FrRb2Ag3Sb2 (R-3m)

The starting structure is a guess, made by putting other elements into another crystal's structure, with its cell estimated from like compounds, by learned potentials and a fit to DFT's volumes.

We optimised the atoms and lattice with plane-wave PBEsol in VASP, keeping the symmetry. For comparison we relaxed it with the hybrid HSE06 (VASP), the machine-learned potential PET-MAD-S 1.6 and r2SCAN (VASP).

Computing times, on virtual CPUs of a shared AMD EPYC server
Method | k-points | One run
PBEsol (VASP) | 5×5×5 | 2.4 min on 1 CPU
r2SCAN (VASP) | 5×5×5 | 3.9 min on 2 CPUs
DD-PBE0 (VASP) | 3×3×3 | 2.2 min on 12 CPUs
HSE06 (VASP) | 3×3×3 | 5.8 min on 16 CPUs
PET-MAD-S 1.6 | n/a | under 1 s on 1 CPU
One run is the wall time to compute the 8-atom cell from scratch, at fixed geometry with those k-points, plus any analysis of its bands, orbitals and charges, which differs between methods. One run of DD-PBE0 (VASP) leaves out the run for its permittivity. Semilocal runs correct the energies, forces and stresses of HSE06 (VASP) for a coarse k-mesh, and a single run's time leaves them out.

Spin-orbit coupling is left out of the properties listed below, though the crystal holds Sb. The HSE06 k-mesh is coarse, which can put its gap about 0.05 eV off.

Property | PBEsol | HSE06 | PET-MAD-S 1.6 | r2SCAN
Band gap (eV) | 1.07 | 1.76 | n/a | 1.44
Formation energy (eV/atom) | −0.304 | −0.402 | −0.412 | −0.428
Volume per atom (Å³) | 33.58 | 36.18 | 35.60 | 35.32
Bulk modulus (GPa) | 20 | n/a | 19 | 19
Harmonic-mean electron mass (m_e) | 0.275 | n/a | n/a | 0.318
Harmonic-mean hole mass (m_e) | 0.57 | n/a | n/a | 0.64
Shear modulus (GPa) | 10 | n/a | 9 | 10
Debye temperature from elasticity (K) | 135 | n/a | 126 | 132
Highest TO phonon at Γ (cm⁻¹) | 202 | n/a | 194 | 196

In PBEsol the gap is indirect; the valence edge is mainly Sb p.

At 0 K, PBEsol finds no imaginary vibration at the zone centre.

The crystal is trigonal (R-3m). Its primitive cell in POSCAR format:
FrRb2Ag3Sb2
1.0
-6.3756 0 0
3.1878 -5.5214 0
3.1878 1.8405 7.6321
Rb Ag Sb Fr
2 3 2 1
Direct
0.8278 0.4139 0.2417
0.1722 0.5861 0.7583
0.5 0.5 0.5
0 0 0.5
0.5 0 0.5
0.5042 0.2521 0.7562
0.4958 0.7479 0.2438
0 0 0